Relaxed point defects in BaMg2Ag9 (I41/amd)

Each is one defect in a periodic cell, named by the atoms that it adds and removes. Nearby atoms may have rearranged, and its site needn't be the most stable one. Unless it was free, the lattice is the bulk crystal's, which may come from another functional.

One Mg vacancy (Ag54Ba6Mg11), relaxed in r2SCAN:
71
Lattice="0 11.4125 0 5.7063 -5.7063 11.2657 22.8251 0 22.5313" pbc="T T T"
Ag 1.378 0.537 1.475
Ag 2.359 7.183 3.26
Ag 2.258 10.006 3.342
Ag 2.258 1.406 4.169
Ag 2.359 4.229 4.25
Ag 4.293 -0.477 5.136
Ag 4.305 6.18 5.141
Mg 2.867 8.536 5.64
Ag 5.706 8.564 6.566
Mg 5.706 0.032 7.495
Mg 5.706 5.71 7.526
Ag 8.075 7.163 8.022
Ag 8.067 9.977 7.976
Ag 5.706 2.851 8.461
Mg 8.559 2.853 9.388
Ag 7.106 0.497 9.869
Ag 7.102 5.227 9.911
Ba 5.706 -2.85 10.326
Ag 9.044 -1.457 10.754
Ag 9.052 7.142 10.8
Mg 11.413 5.674 11.281
Ag 9.056 1.454 11.744
Ag 8.996 4.253 11.804
Ag 11.413 8.555 12.21
Ag 7.111 -0.468 12.647
Mg 8.574 -2.83 13.136
Ag 10.011 -0.474 13.635
Ag 12.814 -0.474 13.635
Ag 10 6.184 13.64
Ag 12.825 6.184 13.64
Ba 11.413 2.87 14.088
Ag 14.86 7.112 15.434
Ag 14.76 9.935 15.516
Ba 11.413 -2.87 15.953
Ag 12.814 0.474 16.407
Ag 12.825 5.229 16.402
Mg 14.251 2.83 16.905
Ag 15.741 5.17 17.302
Ag 15.714 0.468 17.395
Ba 17.119 8.531 17.798
Ag 13.829 -4.253 18.238
Ag 13.769 -1.454 18.298
Ba 17.119 2.85 19.716
Ag 15.723 6.186 20.131
Ag 18.515 6.186 20.131
Ag 15.719 -0.497 20.173
Ag 18.519 -0.497 20.173
Mg 19.972 8.559 20.654
Ag 21.429 10.933 21.177
Ag 17.119 -2.851 21.58
Ag 19.488 4.25 22.019
Ag 19.479 1.436 22.066
Mg 17.119 5.703 22.516
Ag 19.475 7.16 23.01
Ag 19.535 -1.453 23.07
Ba 22.825 8.587 23.51
Ag 21.42 5.238 23.912
Ag 21.447 0.537 24.006
Mg 19.958 2.877 24.402
Ag 22.825 2.869 25.31
Ag 20.466 -4.229 25.791
Ag 20.567 -1.406 25.873
Mg 22.825 5.706 26.287
Ag 22.825 -2.869 27.263
Ag 24.203 -0.537 28.567
Ag 24.23 6.174 28.661
Ag 26.115 1.453 29.503
Ag 26.175 4.252 29.563
Ag 26.171 -1.436 30.507
Ag 26.163 -4.25 30.554
Ag 27.131 0.497 32.4
